Relaxed structures from a DFT study of COH adsorbed on Si-terminated IrSi(011) (axes b < a < c)

They can include metastable forms and reference structures, such as a clean host or a free molecule. Learned potentials proposed many of the starting structures, and made any amorphous part.

A slab (CHIr48OSi48), relaxed in rev-vdW-DF2 with the first 48 atoms held:
99
Lattice="13.176 0 0 -5.5698 11.9409 0 0 0 22.5" pbc="T T F"
Si 6.923 2.416 6
Si -0.296 2.818 6
Si 2.237 5.401 6
Si 8.194 5.803 6
Si -2.449 8.386 6
Si 3.507 8.788 6
Si 6.04 11.371 6
Si -1.179 11.774 6
Ir 0.398 0.6 6.788
Ir 4.62 2.107 6.788
Ir 8.888 3.585 6.788
Ir -0.066 5.092 6.788
Ir 4.201 6.571 6.788
Ir 8.423 8.078 6.788
Ir -0.485 9.556 6.788
Ir 3.737 11.063 6.788
Ir 6.696 0.194 7.05
Ir 10.963 1.672 7.05
Ir 2.009 3.179 7.05
Ir 6.277 4.657 7.05
Ir -2.677 6.164 7.05
Ir 1.59 7.643 7.05
Ir 5.812 9.15 7.05
Ir -3.096 10.628 7.05
Si 2.703 0.961 7.837
Si 8.66 1.364 7.837
Si 11.193 3.947 7.837
Si 3.973 4.349 7.837
Si 6.506 6.932 7.837
Si -0.713 7.334 7.837
Si 1.82 9.917 7.837
Si 7.777 10.319 7.837
Si 12.434 0.724 8.916
Si 5.215 1.126 8.916
Si 7.747 3.709 8.916
Si 0.528 4.111 8.916
Si 3.061 6.694 8.916
Si 9.018 7.096 8.916
Si -1.625 9.68 8.916
Si 4.331 10.082 8.916
Ir 10.131 0.415 9.704
Ir 1.222 1.894 9.704
Ir 5.444 3.401 9.704
Ir 9.712 4.879 9.704
Ir 0.758 6.386 9.704
Ir 5.025 7.864 9.704
Ir -3.929 9.371 9.704
Ir 0.339 10.849 9.704
Ir 3.312 -0.001 9.919
Ir 7.524 1.501 9.908
Ir 2.845 4.494 9.919
Ir 7.122 5.98 9.925
Ir -1.853 7.477 9.918
Ir 2.432 8.951 9.921
Ir 6.659 10.474 9.937
Ir -1.387 2.973 9.99
Si 9.485 2.669 10.72
Si 2.629 11.234 10.734
Si 3.522 2.283 10.759
Si -1.181 5.282 10.76
Si 4.834 5.64 10.753
Si 7.311 8.255 10.77
Si 0.138 8.625 10.751
Si -4.555 11.619 10.762
Si 5.3 11.484 11.847
Si 0.165 2.205 11.87
Si 6.198 2.546 11.883
Si 8.657 5.161 11.886
Si 1.48 5.523 11.887
Si 3.953 8.136 11.883
Si -3.226 8.507 11.888
Si -0.777 11.122 11.877
Ir 6.851 0.314 12.586
Ir 2.204 3.318 12.625
Ir 6.358 4.865 12.614
Ir -2.5 6.311 12.649
Ir 1.634 7.858 12.612
Ir 5.989 9.294 12.632
Ir -3.113 10.874 12.575
Ir 4.242 1.382 12.821
Ir 8.473 2.892 12.829
Ir -0.469 4.364 12.806
Ir 3.728 5.896 12.819
Ir 8.02 7.344 12.837
Ir -0.993 8.89 12.807
Ir 3.333 10.329 12.795
Ir 11.108 1.798 12.933
Ir 7.546 11.889 13.194
Si 9.054 0.643 13.405
Si 4.474 3.668 13.421
Si -0.238 6.649 13.424
Si 5.692 7.06 13.439
Si 0.987 10.045 13.411
Si 1.964 1.131 13.47
Si 10.386 4.112 13.473
Si 8.237 9.605 13.473
C 11.923 0.863 14.418
O 11.736 0.914 15.713
H 12.326 0.265 16.157

A slab (CHIr48OSi48), relaxed in rev-vdW-DF2 with the first 48 atoms held:
99
Lattice="13.176 0 0 -5.5698 11.9409 0 0 0 22.5" pbc="T T F"
Si 6.923 2.416 6
Si -0.296 2.818 6
Si 2.237 5.401 6
Si 8.194 5.803 6
Si -2.449 8.386 6
Si 3.507 8.788 6
Si 6.04 11.371 6
Si -1.179 11.774 6
Ir 0.398 0.6 6.788
Ir 4.62 2.107 6.788
Ir 8.888 3.585 6.788
Ir -0.066 5.092 6.788
Ir 4.201 6.571 6.788
Ir 8.423 8.078 6.788
Ir -0.485 9.556 6.788
Ir 3.737 11.063 6.788
Ir 6.696 0.194 7.05
Ir 10.963 1.672 7.05
Ir 2.009 3.179 7.05
Ir 6.277 4.657 7.05
Ir -2.677 6.164 7.05
Ir 1.59 7.643 7.05
Ir 5.812 9.15 7.05
Ir -3.096 10.628 7.05
Si 2.703 0.961 7.837
Si 8.66 1.364 7.837
Si 11.193 3.947 7.837
Si 3.973 4.349 7.837
Si 6.506 6.932 7.837
Si -0.713 7.334 7.837
Si 1.82 9.917 7.837
Si 7.777 10.319 7.837
Si 12.434 0.724 8.916
Si 5.215 1.126 8.916
Si 7.747 3.709 8.916
Si 0.528 4.111 8.916
Si 3.061 6.694 8.916
Si 9.018 7.096 8.916
Si -1.625 9.68 8.916
Si 4.331 10.082 8.916
Ir 10.131 0.415 9.704
Ir 1.222 1.894 9.704
Ir 5.444 3.401 9.704
Ir 9.712 4.879 9.704
Ir 0.758 6.386 9.704
Ir 5.025 7.864 9.704
Ir -3.929 9.371 9.704
Ir 0.339 10.849 9.704
Ir 7.519 1.504 9.916
Ir -1.375 2.979 9.921
Ir 2.838 4.491 9.911
Ir 7.112 5.959 9.915
Ir -1.847 7.474 9.921
Ir 2.432 8.956 9.929
Ir 6.641 10.454 9.906
Ir -2.259 11.939 9.919
Si 3.502 2.277 10.742
Si 9.523 2.626 10.732
Si -1.179 5.261 10.744
Si 7.324 8.236 10.737
Si 0.135 8.624 10.746
Si 2.643 11.243 10.736
Si -4.558 11.607 10.741
Si 4.816 5.636 10.75
Si 6.094 2.518 11.836
Si 5.246 11.441 11.844
Si 0.097 2.135 11.875
Si 8.587 5.109 11.892
Si 1.444 5.482 11.884
Si 3.907 8.091 11.88
Si -3.23 8.459 11.888
Si -0.775 11.108 11.888
Ir 6.834 0.311 12.62
Ir 10.959 1.816 12.586
Ir 2.149 3.27 12.585
Ir 6.281 4.837 12.604
Ir -2.544 6.234 12.601
Ir 1.599 7.815 12.603
Ir 5.961 9.234 12.566
Ir -3.086 10.806 12.587
Ir 4.184 1.356 12.819
Ir 8.333 2.837 12.759
Ir -0.506 4.321 12.792
Ir 3.679 5.867 12.812
Ir 7.998 7.313 12.802
Ir -0.995 8.861 12.802
Ir 3.322 10.3 12.768
Ir 7.482 11.832 12.802
Si 1.849 1.057 13.419
Si 4.401 3.633 13.434
Si 10.323 3.994 13.438
Si -0.288 6.602 13.407
Si 5.662 7.028 13.425
Si 8.213 9.595 13.406
Si 0.998 10.014 13.418
Si 9.362 0.503 13.749
C 7.725 1.226 14.215
H 6.193 1.895 15.109
O 7.125 1.644 15.329

A slab (CHIr48OSi48), relaxed in rev-vdW-DF2 with the first 48 atoms held:
99
Lattice="13.176 0 0 -5.5698 11.9409 0 0 0 22.5" pbc="T T F"
Si 6.923 2.416 6
Si -0.296 2.818 6
Si 2.237 5.401 6
Si 8.194 5.803 6
Si -2.449 8.386 6
Si 3.507 8.788 6
Si 6.04 11.371 6
Si -1.179 11.774 6
Ir 0.398 0.6 6.788
Ir 4.62 2.107 6.788
Ir 8.888 3.585 6.788
Ir -0.066 5.092 6.788
Ir 4.201 6.571 6.788
Ir 8.423 8.078 6.788
Ir -0.485 9.556 6.788
Ir 3.737 11.063 6.788
Ir 6.696 0.194 7.05
Ir 10.963 1.672 7.05
Ir 2.009 3.179 7.05
Ir 6.277 4.657 7.05
Ir -2.677 6.164 7.05
Ir 1.59 7.643 7.05
Ir 5.812 9.15 7.05
Ir -3.096 10.628 7.05
Si 2.703 0.961 7.837
Si 8.66 1.364 7.837
Si 11.193 3.947 7.837
Si 3.973 4.349 7.837
Si 6.506 6.932 7.837
Si -0.713 7.334 7.837
Si 1.82 9.917 7.837
Si 7.777 10.319 7.837
Si 12.434 0.724 8.916
Si 5.215 1.126 8.916
Si 7.747 3.709 8.916
Si 0.528 4.111 8.916
Si 3.061 6.694 8.916
Si 9.018 7.096 8.916
Si -1.625 9.68 8.916
Si 4.331 10.082 8.916
Ir 10.131 0.415 9.704
Ir 1.222 1.894 9.704
Ir 5.444 3.401 9.704
Ir 9.712 4.879 9.704
Ir 0.758 6.386 9.704
Ir 5.025 7.864 9.704
Ir -3.929 9.371 9.704
Ir 0.339 10.849 9.704
Ir 7.523 1.501 9.908
Ir 2.845 4.493 9.919
Ir 7.122 5.979 9.925
Ir -1.854 7.476 9.917
Ir 2.431 8.951 9.921
Ir 6.657 10.474 9.935
Ir -2.258 11.94 9.919
Ir -1.387 2.972 9.989
Si 9.485 2.668 10.718
Si 0.137 8.625 10.75
Si 2.63 11.234 10.732
Si 3.522 2.282 10.759
Si -1.18 5.281 10.76
Si 4.834 5.639 10.753
Si 7.311 8.254 10.768
Si -4.556 11.619 10.759
Si 0.162 2.204 11.871
Si 6.199 2.544 11.883
Si 8.655 5.158 11.886
Si 1.479 5.519 11.886
Si 3.952 8.132 11.882
Si -3.227 8.505 11.887
Si -0.778 11.121 11.877
Si 5.303 11.488 11.851
Ir 6.852 0.312 12.586
Ir 2.203 3.314 12.625
Ir 6.357 4.863 12.614
Ir -2.501 6.31 12.647
Ir 1.632 7.855 12.608
Ir 5.989 9.291 12.625
Ir -3.115 10.87 12.571
Ir 4.242 1.379 12.82
Ir 8.475 2.888 12.828
Ir -0.47 4.363 12.808
Ir 3.727 5.893 12.819
Ir 8.02 7.341 12.835
Ir -0.994 8.889 12.806
Ir 3.332 10.324 12.788
Ir 11.107 1.801 12.951
Ir 7.548 11.886 13.19
Si 9.057 0.636 13.408
Si 4.473 3.665 13.421
Si -0.239 6.647 13.423
Si 5.692 7.058 13.437
Si 0.987 10.042 13.408
Si 1.964 1.126 13.469
Si 10.384 4.116 13.475
Si 8.235 9.603 13.474
C 11.98 0.897 14.431
O 11.925 0.985 15.734
H 11.298 1.694 15.999

A slab (CHIr48OSi48), relaxed in rev-vdW-DF2 with the first 48 atoms held:
99
Lattice="13.176 0 0 -5.5698 11.9409 0 0 0 22.5" pbc="T T F"
Si 6.923 2.416 6
Si -0.296 2.818 6
Si 2.237 5.401 6
Si 8.194 5.803 6
Si -2.449 8.386 6
Si 3.507 8.788 6
Si 6.04 11.371 6
Si -1.179 11.774 6
Ir 0.398 0.6 6.788
Ir 4.62 2.107 6.788
Ir 8.888 3.585 6.788
Ir -0.066 5.092 6.788
Ir 4.201 6.571 6.788
Ir 8.423 8.078 6.788
Ir -0.485 9.556 6.788
Ir 3.737 11.063 6.788
Ir 6.696 0.194 7.05
Ir 10.963 1.672 7.05
Ir 2.009 3.179 7.05
Ir 6.277 4.657 7.05
Ir -2.677 6.164 7.05
Ir 1.59 7.643 7.05
Ir 5.812 9.15 7.05
Ir -3.096 10.628 7.05
Si 2.703 0.961 7.837
Si 8.66 1.364 7.837
Si 11.193 3.947 7.837
Si 3.973 4.349 7.837
Si 6.506 6.932 7.837
Si -0.713 7.334 7.837
Si 1.82 9.917 7.837
Si 7.777 10.319 7.837
Si 12.434 0.724 8.916
Si 5.215 1.126 8.916
Si 7.747 3.709 8.916
Si 0.528 4.111 8.916
Si 3.061 6.694 8.916
Si 9.018 7.096 8.916
Si -1.625 9.68 8.916
Si 4.331 10.082 8.916
Ir 10.131 0.415 9.704
Ir 1.222 1.894 9.704
Ir 5.444 3.401 9.704
Ir 9.712 4.879 9.704
Ir 0.758 6.386 9.704
Ir 5.025 7.864 9.704
Ir -3.929 9.371 9.704
Ir 0.339 10.849 9.704
Ir 7.521 1.497 9.907
Ir -1.38 2.972 9.912
Ir 2.835 4.503 9.9
Ir 7.111 5.961 9.914
Ir -1.854 7.471 9.909
Ir 2.425 8.938 9.904
Ir 6.643 10.458 9.914
Ir 3.338 0.04 9.998
Si 3.505 2.327 10.727
Si 9.499 2.648 10.735
Si -1.178 5.255 10.729
Si 4.817 5.637 10.746
Si 7.31 8.243 10.738
Si 0.13 8.607 10.728
Si 2.644 11.214 10.723
Si -4.552 11.601 10.753
Si 0.084 2.106 11.875
Si 6.109 2.479 11.856
Si 8.566 5.098 11.878
Si 1.43 5.434 11.871
Si 3.903 8.096 11.875
Si -3.255 8.444 11.886
Si -0.8 10.981 11.862
Si 5.241 11.43 11.88
Ir 6.82 0.216 12.544
Ir 2.179 3.213 12.55
Ir 10.948 1.831 12.582
Ir 6.252 4.806 12.577
Ir -2.545 6.216 12.569
Ir 1.587 7.785 12.556
Ir 5.952 9.217 12.586
Ir -3.113 10.771 12.623
Ir 4.194 1.181 12.788
Ir 8.335 2.85 12.785
Ir -0.507 4.29 12.775
Ir 3.649 5.868 12.793
Ir 7.977 7.282 12.784
Ir -1.018 8.792 12.795
Ir 3.303 10.271 12.787
Ir 7.464 11.818 12.8
Si 9.069 0.617 13.391
Si 1.815 1.04 13.447
Si 10.319 4.014 13.41
Si -0.283 6.562 13.411
Si 5.646 7 13.419
Si 8.195 9.559 13.416
Si 0.97 9.956 13.42
Si 4.313 3.716 13.568
C 4.775 2.112 14.396
H 5.874 0.81 15.181
O 5.535 1.726 15.378
